Relaxed structures: P3221 SiO2(10-10) on R-3m KHoS2(10-14)

4 cells of SiO2(10-10) on 3 of KHoS2(10-14), with [1-210] along [3-2-1-1]; the film is strained by +1.6% and −3.0% in the plane and +0.2% along its normal. The learned potential PET-MAD placed the film on the substrate, for up to three pairs of terminations. DFT then relaxed up to 6 Å on each side of the interface, with the rest of the substrate held and the rest of the film rigid, and the same atoms of each slab alone.

The interface (21 Ho, 21 K, 120 O, 42 S and 60 Si atoms), relaxed in r2SCAN+rVV10:
264
Lattice="3.9996 8.6145 0 -7.9991 8.6145 0 0 0 53.76" pbc="T T F"
K -3.994 6.004 6.577
K 0.006 6.004 6.577
S -5.997 8.479 6.573
S -1.997 8.479 6.573
S 2.002 8.479 6.573
K -3.994 14.619 6.577
S -1.998 3.525 6.927
S -5.998 12.139 6.927
S -1.998 12.139 6.927
Ho 0 1.606 6.961
Ho -3.999 10.221 6.961
Ho 0 10.221 6.961
S 0.001 1.725 9.608
S -3.999 10.339 9.608
S 0.001 10.339 9.608
Ho -2 3.644 9.678
K -5.997 7.886 9.68
K -1.998 7.886 9.68
K 2.002 7.886 9.68
Ho -6 12.259 9.678
Ho -2 12.259 9.678
S -4 5.494 9.856
S 0 5.494 9.856
S -4 14.109 9.856
S -2 3.63 12.457
S -5.999 12.245 12.457
S -2 12.245 12.457
K 0 1.187 12.641
Ho -4 5.494 12.641
Ho 0 5.494 12.641
K -4 9.801 12.641
K 0 9.801 12.641
Ho -4 14.109 12.641
S -5.999 7.358 12.825
S -2 7.358 12.825
S 2 7.358 12.825
S -4 5.487 15.381
S 0 5.487 15.381
S -4 14.101 15.381
K -2 3.044 15.565
Ho -5.999 7.351 15.565
Ho -2 7.351 15.565
Ho 2 7.351 15.565
K -5.999 11.658 15.565
K -2 11.658 15.565
S 0 0.601 15.748
S -4 9.215 15.748
S 0 9.215 15.748
S -5.999 7.344 18.305
S -2 7.344 18.305
S 2 7.344 18.305
Ho 0 0.593 18.488
K -4 4.901 18.488
K 0 4.901 18.488
Ho -4 9.208 18.488
Ho 0 9.208 18.488
K -4 13.515 18.488
S -2 2.458 18.672
S -5.999 11.072 18.672
S -2 11.072 18.672
S 0.017 0.579 21.213
S -3.964 9.181 21.217
S -0.039 9.178 21.242
K -1.987 6.69 21.349
Ho -2.022 2.463 21.446
Ho -6.01 10.983 21.385
Ho -1.942 11.093 21.442
K -6.001 6.791 21.479
K 2.01 6.819 21.539
S 0.03 4.285 21.632
S -4.006 12.964 21.554
S -4.003 4.32 21.845
S -1.923 2.228 24.04
Ho -4.086 12.957 24.139
S -5.795 10.907 24.184
S -2.207 11.024 24.167
K -3.883 8.364 24.25
Ho 0.151 3.995 24.372
K -0.033 8.448 24.419
S 1.955 5.999 24.662
S -2.101 14.855 24.963
Ho -0.046 12.236 25.109
S -1.886 5.654 25.54
K -0.011 0.343 25.563
O 0.108 10.351 26.244
O -0.144 3.315 26.441
O -3.541 8.813 26.678
O -1.109 12.914 26.977
Si -1.948 14.268 26.98
Si -1.119 4.4 27.059
Si -4.097 10.08 27.297
Si 0.241 9.672 27.618
O -3.498 14.202 27.583
O -2.494 3.746 27.735
O -5.627 10.342 27.672
O -0.704 8.385 27.823
O -5.234 6.73 28.036
O -3.141 11.1 28.118
O 1.721 9.35 28.186
O -0.307 5.1 28.325
O -7.675 9.036 28.657
O -2.65 6.774 28.823
O -0.453 10.88 28.815
O -5.638 13.219 28.758
Si -4.44 14.294 28.882
Si -6.538 10.131 29.005
O 2.775 7.085 29.126
Si -1.526 7.871 29.116
Si 0.63 12.231 29.052
Si -4.188 6.438 29.219
Si 2.824 8.685 29.179
Si 0.83 4.422 29.255
Si -2.105 10.743 29.309
O 0.651 2.826 29.441
O -4.21 4.853 29.609
O -2.267 9.204 29.719
O -2.392 3.104 30.216
O -0.421 7.425 30.198
O -5.507 9.664 30.172
O -3.52 14.005 30.2
O -4.546 7.245 30.571
O -2.367 11.661 30.573
O 0.621 5.04 30.736
O 2.546 9.272 30.667
Si -0.187 6.301 31.323
Si -5.221 8.521 31.287
Si 1.827 10.578 31.321
Si -3.21 12.863 31.287
O -1.648 5.883 31.877
O -6.657 8.079 31.881
O 0.36 10.177 31.875
O -4.617 12.327 31.879
O -1.236 2.6 32.467
O 0.763 6.907 32.467
O -4.236 9.061 32.467
O -2.236 13.368 32.467
O -3.627 4.573 33.01
O -1.627 8.88 33.01
O -6.626 11.034 33.01
O -4.626 15.341 33.01
Si -2.458 5.659 33.247
Si -0.459 9.967 33.247
Si -5.458 12.12 33.247
Si -3.458 16.427 33.247
Si -0.126 2.114 33.543
Si 1.873 6.422 33.543
Si -3.126 8.575 33.543
Si -1.126 12.883 33.543
O -0.214 0.526 33.761
O 1.786 4.834 33.761
O -3.214 6.987 33.761
O -1.214 11.295 33.761
O -1.386 5.207 34.365
O -6.385 7.361 34.365
O 0.614 9.514 34.365
O -4.386 11.668 34.365
O -0.435 2.826 34.955
O 1.565 7.133 34.955
O -3.435 9.287 34.955
O -1.435 13.594 34.955
Si -1.18 4.133 35.545
Si 0.82 8.44 35.545
Si -4.18 10.594 35.545
Si -2.18 14.901 35.545
O -2.645 3.742 36.108
O -0.645 8.049 36.108
O -5.644 10.203 36.108
O -3.644 14.51 36.108
O -0.237 4.754 36.699
O -5.236 6.907 36.699
O 1.763 9.061 36.699
O -3.236 11.215 36.699
O -2.627 6.726 37.242
O -7.626 8.88 37.242
O -0.627 11.034 37.242
O -5.626 13.187 37.242
Si -1.459 7.813 37.479
Si -6.458 9.967 37.479
Si 0.541 12.12 37.479
Si -4.458 14.274 37.479
Si 0.873 4.268 37.775
Si -4.126 6.422 37.775
Si 2.873 8.575 37.775
Si -2.126 10.729 37.775
O 0.786 2.68 37.993
O -4.214 4.834 37.993
O 2.786 6.987 37.993
O -2.214 9.141 37.993
O -2.386 3.054 38.597
O -0.386 7.361 38.597
O -5.386 9.514 38.597
O -3.386 13.822 38.597
O 0.565 4.979 39.187
O -4.434 7.133 39.187
O 2.565 9.287 39.187
O -2.435 11.44 39.187
Si -0.18 6.287 39.776
Si -5.18 8.44 39.776
Si 1.82 10.594 39.776
Si -3.18 12.747 39.776
O -1.645 5.896 40.34
O -6.644 8.049 40.34
O 0.355 10.203 40.34
O -4.644 12.357 40.34
O -1.236 2.6 40.931
O 0.763 6.907 40.931
O -4.236 9.061 40.931
O -2.236 13.368 40.931
O -3.627 4.573 41.473
O -1.627 8.88 41.473
O -6.626 11.034 41.473
O -4.626 15.341 41.473
Si -2.458 5.659 41.711
Si -0.459 9.967 41.711
Si -5.458 12.12 41.711
Si -3.458 16.427 41.711
Si -0.135 2.113 42.005
Si 1.865 6.42 42.005
Si -3.135 8.574 42.005
Si -1.135 12.881 42.005
O -0.216 0.523 42.235
O 1.784 4.83 42.235
O -3.216 6.984 42.235
O -1.216 11.291 42.235
O -1.345 5.228 42.811
O -6.345 7.381 42.811
O 0.655 9.535 42.811
O -4.345 11.689 42.811
O -0.519 2.809 43.404
O 1.481 7.117 43.404
O -3.519 9.27 43.404
O -1.519 13.578 43.404
Si -1.164 4.157 44.006
Si 0.836 8.464 44.006
Si -4.164 10.618 44.006
Si -2.164 14.925 44.006
O -2.594 4.053 44.713
O -0.594 8.361 44.713
O -5.594 10.514 44.713
O -3.594 14.822 44.713
O -0.073 4.667 45.109
O -5.073 6.82 45.109
O 1.926 8.974 45.109
O -3.073 11.127 45.109
O 0.291 1.177 45.881
O 2.291 5.485 45.881
O -2.709 7.638 45.881
O -0.709 11.946 45.881
Si 1.154 4.449 46.057
Si -3.846 6.603 46.057
Si 3.153 8.757 46.057
Si -1.846 10.91 46.057
Si -3.13 3.721 46.255
Si -1.13 8.029 46.255
Si -6.13 10.182 46.255
Si -4.13 14.49 46.255
O -3.507 5.284 46.835
O -1.507 9.592 46.835
O -6.506 11.745 46.835
O -4.506 16.052 46.835
O -2.264 2.735 47.05
O -0.265 7.043 47.05
O -5.264 9.196 47.05
O -3.264 13.503 47.05

The strained slab of P3221 SiO2(10-10) alone (120 O and 60 Si atoms), relaxed in r2SCAN+rVV10:
180
Lattice="3.9996 8.6145 0 -7.9991 8.6145 0 0 0 34.56" pbc="T T F"
O -1.42 13.601 7.107
O 1.604 7.01 7.229
O -0.371 2.532 7.423
O -3.359 9.065 7.351
Si -2.058 14.526 8.113
Si -1.037 3.627 8.221
Si 0.948 8.003 8.157
Si -4.034 10.116 8.2
O -2.605 3.78 8.533
O -0.609 8.092 8.534
O -5.598 10.239 8.534
O -3.606 14.568 8.535
O -0.23 4.709 9.122
O -5.243 6.894 9.118
O 1.752 9.029 9.125
O -3.232 11.185 9.125
O -2.599 6.724 9.678
O -7.596 8.879 9.676
O -0.595 11.03 9.672
O -5.587 13.191 9.671
Si -1.452 7.831 9.885
Si -6.447 9.983 9.885
Si 0.548 12.14 9.887
Si -4.442 14.3 9.888
Si 0.921 4.276 10.197
Si -4.1 6.436 10.183
Si 2.904 8.588 10.188
Si -2.089 10.736 10.198
O 0.804 2.688 10.433
O -4.232 4.843 10.389
O 2.783 6.998 10.416
O -2.213 9.148 10.425
O -2.372 3.082 11.014
O -0.37 7.377 11.008
O -5.362 9.523 11.004
O -3.366 13.844 11.014
O 0.6 5 11.598
O -4.409 7.143 11.598
O 2.594 9.312 11.593
O -2.401 11.461 11.601
Si -0.158 6.299 12.187
Si -5.157 8.449 12.187
Si 1.84 10.61 12.188
Si -3.158 12.762 12.189
O -1.617 5.894 12.758
O -6.618 8.052 12.758
O 0.38 10.206 12.757
O -4.618 12.357 12.757
O -1.21 2.596 13.348
O 0.789 6.904 13.348
O -4.21 9.057 13.348
O -2.21 13.364 13.348
O -3.6 4.569 13.891
O -1.601 8.876 13.891
O -6.6 11.03 13.891
O -4.6 15.337 13.891
Si -2.432 5.655 14.129
Si -0.432 9.963 14.129
Si -5.432 12.116 14.129
Si -3.432 16.424 14.129
Si -0.1 2.11 14.424
Si 1.9 6.418 14.424
Si -3.1 8.571 14.424
Si -1.1 12.879 14.424
O -0.188 0.523 14.642
O 1.812 4.83 14.642
O -3.188 6.983 14.642
O -1.188 11.291 14.642
O -1.36 5.203 15.246
O -6.359 7.357 15.246
O 0.64 9.511 15.246
O -4.359 11.664 15.246
O -0.409 2.822 15.836
O 1.591 7.129 15.836
O -3.408 9.283 15.836
O -1.409 13.59 15.836
Si -1.154 4.129 16.426
Si 0.846 8.436 16.426
Si -4.154 10.59 16.426
Si -2.154 14.897 16.426
O -2.618 3.738 16.989
O -0.619 8.045 16.989
O -5.618 10.199 16.989
O -3.618 14.506 16.989
O -0.21 4.75 17.58
O -5.21 6.904 17.58
O 1.789 9.057 17.58
O -3.21 11.211 17.58
O -2.6 6.723 18.123
O -7.6 8.876 18.123
O -0.601 11.03 18.123
O -5.6 13.183 18.123
Si -1.432 7.809 18.36
Si -6.432 9.963 18.36
Si 0.567 12.116 18.36
Si -4.432 14.27 18.36
Si 0.9 4.264 18.656
Si -4.1 6.418 18.656
Si 2.899 8.571 18.656
Si -2.1 10.725 18.656
O 0.812 2.676 18.874
O -4.187 4.83 18.874
O 2.812 6.983 18.874
O -2.188 9.137 18.874
O -2.36 3.05 19.478
O -0.36 7.357 19.478
O -5.359 9.511 19.478
O -3.36 13.818 19.478
O 0.591 4.975 20.068
O -4.408 7.129 20.068
O 2.591 9.283 20.068
O -2.409 11.436 20.068
Si -0.154 6.283 20.657
Si -5.153 8.436 20.657
Si 1.846 10.59 20.657
Si -3.154 12.744 20.657
O -1.619 5.892 21.221
O -6.618 8.045 21.221
O 0.381 10.199 21.221
O -4.618 12.353 21.221
O -1.21 2.596 21.812
O 0.789 6.904 21.812
O -4.21 9.057 21.812
O -2.21 13.364 21.812
O -3.6 4.569 22.354
O -1.601 8.876 22.354
O -6.6 11.03 22.354
O -4.6 15.337 22.354
Si -2.432 5.655 22.592
Si -0.432 9.963 22.592
Si -5.432 12.116 22.592
Si -3.432 16.424 22.592
Si -0.109 2.109 22.886
Si 1.891 6.416 22.886
Si -3.108 8.57 22.886
Si -1.109 12.877 22.886
O -0.19 0.519 23.116
O 1.81 4.826 23.116
O -3.19 6.98 23.116
O -1.19 11.287 23.116
O -1.319 5.224 23.692
O -6.318 7.378 23.692
O 0.681 9.531 23.692
O -4.319 11.685 23.692
O -0.493 2.805 24.285
O 1.507 7.113 24.285
O -3.493 9.266 24.285
O -1.493 13.574 24.285
Si -1.138 4.153 24.887
Si 0.862 8.46 24.887
Si -4.138 10.614 24.887
Si -2.138 14.921 24.887
O -2.568 4.049 25.594
O -0.568 8.357 25.594
O -5.568 10.51 25.594
O -3.568 14.818 25.594
O -0.047 4.663 25.99
O -5.047 6.816 25.99
O 1.953 8.97 25.99
O -3.047 11.123 25.99
O 0.317 1.174 26.762
O 2.317 5.481 26.762
O -2.683 7.634 26.762
O -0.683 11.942 26.762
Si 1.18 4.446 26.938
Si -3.82 6.599 26.938
Si 3.18 8.753 26.938
Si -1.82 10.907 26.938
Si -3.104 3.717 27.136
Si -1.104 8.025 27.136
Si -6.103 10.178 27.136
Si -4.104 14.486 27.136
O -3.48 5.28 27.716
O -1.481 9.588 27.716
O -6.48 11.741 27.716
O -4.48 16.049 27.716
O -2.238 2.731 27.931
O -0.238 7.039 27.931
O -5.238 9.192 27.931
O -3.238 13.5 27.931

The interface (21 Ho, 21 K, 120 O, 42 S and 60 Si atoms), relaxed in r2SCAN+rVV10:
264
Lattice="3.9996 8.6145 0 -7.9991 8.6145 0 0 0 56" pbc="T T F"
K -3.994 6.004 7.141
K 0.006 6.004 7.141
S -5.997 8.479 7.137
S -1.997 8.479 7.137
S 2.002 8.479 7.137
K -3.994 14.619 7.141
Ho 0 1.606 7.524
S -1.998 3.525 7.491
Ho -3.999 10.221 7.524
Ho 0 10.221 7.524
S -5.998 12.139 7.491
S -1.998 12.139 7.491
S 0.001 1.725 10.172
Ho -2 3.644 10.241
K -5.997 7.886 10.244
K -1.998 7.886 10.244
K 2.002 7.886 10.244
S -3.999 10.339 10.172
S 0.001 10.339 10.172
Ho -6 12.259 10.241
Ho -2 12.259 10.241
S -4 5.494 10.42
S 0 5.494 10.42
S -4 14.109 10.42
S -2 3.63 13.021
S -5.999 12.245 13.021
S -2 12.245 13.021
K 0 1.187 13.204
Ho -4 5.494 13.204
Ho 0 5.494 13.204
K -4 9.801 13.204
K 0 9.801 13.204
Ho -4 14.109 13.204
S -5.999 7.358 13.388
S -2 7.358 13.388
S 2 7.358 13.388
S -4 5.487 15.945
S 0 5.487 15.945
S -4 14.101 15.945
K -2 3.044 16.128
Ho -5.999 7.351 16.128
Ho -2 7.351 16.128
Ho 2 7.351 16.128
K -5.999 11.658 16.128
K -2 11.658 16.128
S 0 0.601 16.312
S -4 9.215 16.312
S 0 9.215 16.312
S -5.999 7.344 18.869
S -2 7.344 18.869
S 2 7.344 18.869
Ho 0 0.593 19.052
K -4 4.901 19.052
K 0 4.901 19.052
Ho -4 9.208 19.052
Ho 0 9.208 19.052
K -4 13.515 19.052
S -2 2.458 19.236
S -5.999 11.072 19.236
S -2 11.072 19.236
S 0.031 0.574 21.802
S -4 9.201 21.816
S -0.014 9.203 21.803
Ho -2.025 2.432 21.977
K -5.94 6.78 21.954
K -2.014 6.758 21.972
K 1.972 6.806 21.964
Ho -5.978 11.028 21.97
Ho -1.985 11.072 22.008
S 0.03 4.293 22.06
S -0.011 12.915 22.195
S -3.997 12.988 22.159
S -1.87 2.372 24.675
Ho 0.023 4.412 24.669
S -2.097 11.197 24.681
S -5.973 11.118 24.785
Ho -4.093 12.948 24.789
K 0.005 0.039 24.928
S -2.004 5.995 24.916
S 2.059 6.196 24.99
Ho 0.156 12.723 25.039
K -0.218 8.642 25.137
K -3.843 8.634 25.41
S -1.925 14.77 26.126
O -2.104 8.175 27.112
O -0.049 12.05 27.059
O -1.576 3.959 27.747
O 1.122 4.822 27.748
O 3.289 8.983 27.717
O 0.44 8.212 27.78
O -5.846 9.212 27.823
O -3.974 13.53 27.766
Si -2.592 14.443 28.073
Si -3.018 3.283 28.222
Si -1.136 7.744 28.229
Si 1.737 8.898 28.418
Si -0.37 4.728 28.468
Si -7.302 8.717 28.451
Si -5.417 13.268 28.473
O 1.432 10.415 28.702
O -0.849 6.208 28.758
O -5.399 11.7 28.833
O -3.185 15.804 28.837
Si -5.246 10.163 29.003
O -1.54 13.999 29.247
O -1.692 8.307 29.698
O -3.822 9.902 29.658
O 0.373 12.381 29.678
O -0.074 3.771 29.764
O 2.065 8.081 29.764
O -6.97 9.833 29.784
O -5.332 14.093 29.849
Si -0.792 13.173 30.461
Si 0.156 2.476 30.633
Si -2.851 8.912 30.6
Si 2.126 6.761 30.653
O -1.188 1.841 31.206
O 0.695 6.304 31.214
O -4.139 8.089 31.204
O -2.132 12.515 31.171
O 1.2 2.897 31.762
O -3.888 5.076 31.771
O 3.146 7.187 31.816
O -1.959 9.42 31.882
O -1.227 4.83 32.324
O -6.251 7.015 32.287
O 0.751 9.169 32.285
O -4.241 11.328 32.294
Si -5.049 8.06 32.543
Si -3.029 12.394 32.519
Si -0.078 5.939 32.563
Si 1.93 10.24 32.551
Si -2.737 4.541 32.846
Si -0.737 8.849 32.846
Si -5.737 11.002 32.846
Si -3.737 15.309 32.846
O -0.825 7.261 33.064
O -5.825 9.414 33.064
O 1.175 11.568 33.064
O -3.825 13.722 33.064
O -0.997 1.173 33.667
O 1.003 5.48 33.667
O -3.997 7.634 33.667
O -1.997 11.941 33.667
O -3.046 5.253 34.258
O -1.046 9.56 34.258
O -6.045 11.714 34.258
O -4.046 16.021 34.258
Si 1.209 4.406 34.847
Si -3.791 6.56 34.847
Si 3.208 8.713 34.847
Si -1.791 10.867 34.847
O -0.256 4.015 35.411
O -5.255 6.169 35.411
O 1.744 8.323 35.411
O -3.256 10.476 35.411
O 0.152 0.72 36.001
O 2.152 5.027 36.001
O -2.847 7.181 36.001
O -0.848 11.488 36.001
O -2.238 2.692 36.544
O -0.238 7 36.544
O -5.237 9.153 36.544
O -3.238 13.461 36.544
Si -1.07 3.779 36.782
Si 0.93 8.086 36.782
Si -4.069 10.24 36.782
Si -2.07 14.547 36.782
Si -1.737 6.695 37.077
Si -6.737 8.848 37.077
Si 0.262 11.002 37.077
Si -4.737 13.156 37.077
O -1.825 5.107 37.296
O 0.175 9.414 37.296
O -4.825 11.568 37.296
O -2.825 15.875 37.296
O 0.003 3.327 37.899
O -4.997 5.48 37.899
O 2.003 7.634 37.899
O -2.997 9.788 37.899
O -2.046 7.406 38.489
O -7.045 9.56 38.489
O -0.046 11.714 38.489
O -5.046 13.867 38.489
Si 0.209 2.253 39.079
Si 2.208 6.56 39.079
Si -2.791 8.713 39.079
Si -0.791 13.021 39.079
O -1.256 1.862 39.642
O 0.744 6.169 39.642
O -4.255 8.323 39.642
O -2.256 12.63 39.642
O 1.152 2.874 40.233
O -3.847 5.027 40.233
O 3.152 7.181 40.233
O -1.848 9.334 40.233
O -1.238 4.846 40.776
O -6.237 7 40.776
O 0.762 9.153 40.776
O -4.238 11.307 40.776
Si -0.07 5.933 41.013
Si -5.069 8.086 41.013
Si 1.93 10.24 41.013
Si -3.069 12.393 41.013
Si -2.737 4.541 41.309
Si -0.737 8.849 41.309
Si -5.737 11.002 41.309
Si -3.737 15.309 41.309
O -0.825 7.261 41.527
O -5.825 9.414 41.527
O 1.175 11.568 41.527
O -3.825 13.722 41.527
O -0.997 1.173 42.131
O 1.003 5.48 42.131
O -3.997 7.634 42.131
O -1.997 11.941 42.131
O -3.023 5.26 42.721
O -1.023 9.568 42.721
O -6.023 11.721 42.721
O -4.023 16.028 42.721
Si 1.238 4.415 43.311
Si -3.762 6.569 43.311
Si 3.237 8.722 43.311
Si -1.762 10.876 43.311
O -0.191 4 43.935
O -5.191 6.154 43.935
O 1.808 8.307 43.935
O -3.191 10.461 43.935
O 0.192 0.753 44.447
O 2.191 5.06 44.447
O -2.808 7.213 44.447
O -0.808 11.521 44.447
O -2.2 2.666 44.971
O -0.2 6.973 44.971
O -5.2 9.127 44.971
O -3.2 13.434 44.971
Si -1.061 3.77 45.265
Si 0.938 8.078 45.265
Si -4.061 10.231 45.265
Si -2.061 14.539 45.265
Si -1.7 6.698 45.507
Si -6.7 8.852 45.507
Si 0.3 11.006 45.507
Si -4.7 13.159 45.507
O -1.825 5.112 45.727
O 0.174 9.419 45.727
O -4.825 11.572 45.727
O -2.825 15.88 45.727
O -0.086 3.27 46.462
O 1.914 7.577 46.462
O -3.086 9.731 46.462
O -1.086 14.038 46.462
O -1.961 7.448 46.914
O -6.961 9.602 46.914
O 0.039 11.755 46.914
O -4.961 13.909 46.914
Si 0.011 2.061 47.526
Si 2.011 6.368 47.526
Si -2.989 8.521 47.526
Si -0.989 12.829 47.526
O -0.768 1.897 48.804
O 1.232 6.204 48.804
O -3.767 8.358 48.804
O -1.768 12.665 48.804

The strained slab of P3221 SiO2(10-10) alone (120 O and 60 Si atoms), relaxed in r2SCAN+rVV10:
180
Lattice="3.9996 8.6145 0 -7.9991 8.6145 0 0 0 35.84" pbc="T T F"
O -2.051 7.313 7.039
O 1.289 4.675 7.704
O -5.877 9.584 7.705
O -0.781 13.142 7.685
O -1.84 4.306 7.845
O 0.413 8.27 7.762
O 3.288 8.988 7.948
O -3.615 13.401 7.956
O -2.625 15.745 8.027
Si -1.058 7.514 8.183
Si -7.143 8.653 8.215
O 1.091 10.679 8.232
Si -3.31 3.698 8.297
Si -2.118 14.1 8.265
Si -0.29 4.665 8.407
Si 1.589 9.121 8.427
Si -5.229 13.321 8.492
O -0.436 6.149 8.943
Si -5.247 10.267 9.062
O -5.264 11.849 9.193
O -0.08 3.475 9.519
O 2.735 5.93 9.542
O -1.734 8.225 9.568
O -3.802 9.847 9.599
O -6.801 9.705 9.846
O -1.564 14.342 9.776
O 1.795 8.407 9.894
O 0.265 12.384 9.87
Si -2.82 8.863 10.537
Si 0.241 2.357 10.599
Si 2.108 6.986 10.601
Si -0.827 13.238 10.712
O -1.143 1.842 11.222
O -4.103 8.097 11.229
O -2.138 12.436 11.241
O 0.825 6.286 11.271
O 1.223 2.895 11.752
O 3.236 7.24 11.751
O -1.884 9.372 11.811
O -3.907 5.148 11.931
O -1.217 4.865 12.306
O 0.787 9.178 12.348
O -4.223 11.316 12.332
O -6.212 7.009 12.354
Si -0.041 5.956 12.572
Si -5.018 8.073 12.561
Si 1.967 10.252 12.568
Si -3.039 12.384 12.577
Si -2.716 4.551 12.87
Si -0.716 8.858 12.87
Si -5.715 11.012 12.87
Si -3.715 15.319 12.87
O -0.803 7.27 13.088
O -5.803 9.424 13.088
O 1.196 11.578 13.088
O -3.803 13.731 13.088
O -0.975 1.183 13.692
O 1.024 5.49 13.692
O -3.975 7.644 13.692
O -1.975 11.951 13.692
O -3.024 5.262 14.282
O -1.024 9.57 14.282
O -6.024 11.723 14.282
O -4.024 16.03 14.282
Si 1.23 4.416 14.871
Si -3.769 6.569 14.871
Si 3.23 8.723 14.871
Si -1.769 10.877 14.871
O -0.234 4.025 15.435
O -5.234 6.179 15.435
O 1.765 8.332 15.435
O -3.234 10.486 15.435
O 0.174 0.73 16.026
O 2.174 5.037 16.026
O -2.826 7.19 16.026
O -0.826 11.498 16.026
O -2.216 2.702 16.568
O -0.216 7.01 16.568
O -5.216 9.163 16.568
O -3.216 13.47 16.568
Si -1.048 3.789 16.806
Si 0.952 8.096 16.806
Si -4.048 10.25 16.806
Si -2.048 14.557 16.806
Si -1.716 6.705 17.102
Si -6.715 8.858 17.102
Si 0.284 11.012 17.102
Si -4.715 13.166 17.102
O -1.803 5.117 17.32
O 0.196 9.424 17.32
O -4.803 11.578 17.32
O -2.803 15.885 17.32
O 0.024 3.337 17.923
O -4.975 5.49 17.923
O 2.024 7.644 17.923
O -2.975 9.797 17.923
O -2.024 7.416 18.514
O -7.024 9.569 18.514
O -0.024 11.723 18.514
O -5.024 13.877 18.514
Si 0.23 2.262 19.103
Si 2.23 6.57 19.103
Si -2.769 8.723 19.103
Si -0.77 13.03 19.103
O -1.234 1.871 19.667
O 0.766 6.179 19.667
O -4.234 8.332 19.667
O -2.234 12.64 19.667
O 1.174 2.883 20.258
O -3.826 5.037 20.258
O 3.174 7.19 20.258
O -1.826 9.344 20.258
O -1.216 4.856 20.8
O -6.216 7.01 20.8
O 0.784 9.163 20.8
O -4.216 11.317 20.8
Si -0.048 5.942 21.038
Si -5.048 8.096 21.038
Si 1.952 10.25 21.038
Si -3.048 12.403 21.038
Si -2.716 4.551 21.333
Si -0.716 8.858 21.333
Si -5.715 11.012 21.333
Si -3.715 15.319 21.333
O -0.803 7.27 21.552
O -5.803 9.424 21.552
O 1.196 11.578 21.552
O -3.803 13.731 21.552
O -0.975 1.183 22.155
O 1.024 5.49 22.155
O -3.975 7.644 22.155
O -1.975 11.951 22.155
O -3.001 5.27 22.746
O -1.002 9.577 22.746
O -6.001 11.731 22.746
O -4.001 16.038 22.746
Si 1.259 4.425 23.335
Si -3.74 6.579 23.335
Si 3.259 8.732 23.335
Si -1.74 10.886 23.335
O -0.17 4.01 23.96
O -5.169 6.163 23.96
O 1.83 8.317 23.96
O -3.169 10.471 23.96
O 0.213 0.762 24.471
O 2.213 5.07 24.471
O -2.786 7.223 24.471
O -0.787 11.53 24.471
O -2.179 2.676 24.996
O -0.179 6.983 24.996
O -5.178 9.137 24.996
O -3.178 13.444 24.996
Si -1.04 3.78 25.29
Si 0.96 8.087 25.29
Si -4.039 10.241 25.29
Si -2.04 14.548 25.29
Si -1.678 6.708 25.531
Si -6.678 8.862 25.531
Si 0.321 11.015 25.531
Si -4.678 13.169 25.531
O -1.804 5.121 25.752
O 0.196 9.429 25.752
O -4.803 11.582 25.752
O -2.804 15.89 25.752
O -0.064 3.28 26.487
O 1.935 7.587 26.487
O -3.064 9.741 26.487
O -1.064 14.048 26.487
O -1.94 7.458 26.938
O -6.939 9.611 26.938
O 0.06 11.765 26.938
O -4.939 13.919 26.938
Si 0.033 2.07 27.551
Si 2.033 6.377 27.551
Si -2.967 8.531 27.551
Si -0.967 12.838 27.551
O -0.746 1.907 28.828
O 1.254 6.214 28.828
O -3.746 8.367 28.828
O -1.746 12.675 28.828
